Relaxed surfaces of AgCuAl2S4 (I-4)

Miller indices refer to the conventional cell with roughly a = 5.5 Å, c = 10.4 Å. A slab's termination, or an adsorbate's site, needn't be the most stable one. Unless it was free, the lattice is the bulk crystal's, which may come from another functional.

A (100) slab with CO added as an adsorbate (3 Ag, 6 Al, 1 C, 3 Cu, 1 O and 12 S atoms), relaxed in r2SCAN with the first 14 atoms held:
26
Lattice="5.4872 0 0 0 10.4915 0 0 0 22.4576" pbc="T T F"
Ag 2.807 4.692 5.557
S 1.055 3.201 5.861
S 4.397 6.328 6.117
Al 0.136 4.691 7.19
Cu 2.397 2.623 7.607
Al 3.203 7.088 7.825
S 4.295 3.411 8.55
S 1.273 6.263 8.532
S 4.092 8.9 8.632
S 1.379 0.867 8.672
Al 0 2.05 9.979
Ag 2.744 4.766 9.979
Cu 0 7.633 9.979
Al 2.744 10.154 9.979
S 4.117 0.852 11.283
S 1.411 8.88 11.324
S 1.232 3.379 11.402
S 4.232 6.231 11.419
Al 2.296 7.053 12.112
Al 5.378 4.646 12.736
Cu 2.845 2.055 12.817
S 1.1 6.298 13.82
C 1.788 0.982 13.869
S 4.455 3.191 14.104
Ag 2.707 4.685 14.391
O 1.224 0.295 14.575

A (100) slab with CO added as an adsorbate (3 Ag, 6 Al, 1 C, 3 Cu, 1 O and 12 S atoms), relaxed in r2SCAN with the first 14 atoms held:
26
Lattice="5.4872 0 0 0 10.4915 0 0 0 22.4576" pbc="T T F"
Ag 2.807 4.692 5.557
S 1.055 3.201 5.861
S 4.397 6.328 6.117
Al 0.136 4.691 7.19
Cu 2.397 2.623 7.607
Al 3.203 7.088 7.825
S 4.295 3.411 8.55
S 1.273 6.263 8.532
S 4.092 8.9 8.632
S 1.379 0.867 8.672
Al 0 2.05 9.979
Ag 2.744 4.766 9.979
Cu 0 7.633 9.979
Al 2.744 10.154 9.979
S 4.107 0.868 11.294
S 1.411 8.877 11.317
S 1.203 3.408 11.412
S 4.213 6.249 11.416
Cu 3.112 2.65 12.347
Al 2.492 7.293 12.391
Al 5.39 4.735 12.743
C 3.59 8.53 13.721
S 1.102 6.358 13.89
S 4.457 3.246 14.082
Ag 2.702 4.725 14.419
O 4.134 9.236 14.402

A (100) slab with CO added as an adsorbate (3 Ag, 6 Al, 1 C, 3 Cu, 1 O and 12 S atoms), relaxed in r2SCAN with the first 14 atoms held:
26
Lattice="5.4872 0 0 0 10.4915 0 0 0 22.4576" pbc="T T F"
Ag 2.807 4.692 5.557
S 1.055 3.201 5.861
S 4.397 6.328 6.117
Al 0.136 4.691 7.19
Cu 2.397 2.623 7.607
Al 3.203 7.088 7.825
S 4.295 3.411 8.55
S 1.273 6.263 8.532
S 4.092 8.9 8.632
S 1.379 0.867 8.672
Al 0 2.05 9.979
Ag 2.744 4.766 9.979
Cu 0 7.633 9.979
Al 2.744 10.154 9.979
S 4.107 0.869 11.289
S 1.409 8.886 11.334
S 1.16 3.421 11.407
S 4.238 6.282 11.397
Al 2.314 7.071 12.127
Cu 3.053 2.617 12.298
Al 5.34 4.751 12.74
S 1.245 6.194 13.827
S 4.278 3.35 14.043
Ag 2.248 4.163 15.023
C 1.096 3.616 16.627
O 0.472 3.314 17.518

A (100) slab (3 Ag, 6 Al, 3 Cu and 12 S atoms), relaxed in r2SCAN with the first 14 atoms held:
24
Lattice="5.4872 0 0 0 10.4915 0 0 0 22.4576" pbc="T T F"
Ag 2.807 4.692 5.557
S 1.055 3.201 5.861
S 4.397 6.328 6.117
Al 0.136 4.691 7.19
Cu 2.397 2.623 7.607
Al 3.203 7.088 7.825
S 4.295 3.411 8.55
S 1.273 6.263 8.532
S 4.092 8.9 8.632
S 1.379 0.867 8.672
Al 0 2.05 9.979
Ag 2.744 4.766 9.979
Cu 0 7.633 9.979
Al 2.744 10.154 9.979
S 4.109 0.864 11.287
S 1.401 8.894 11.325
S 1.201 3.397 11.416
S 4.221 6.253 11.43
Al 2.29 7.08 12.131
Cu 3.103 2.612 12.372
Al 5.361 4.679 12.774
S 1.094 6.327 13.841
S 4.438 3.201 14.116
Ag 2.688 4.695 14.4
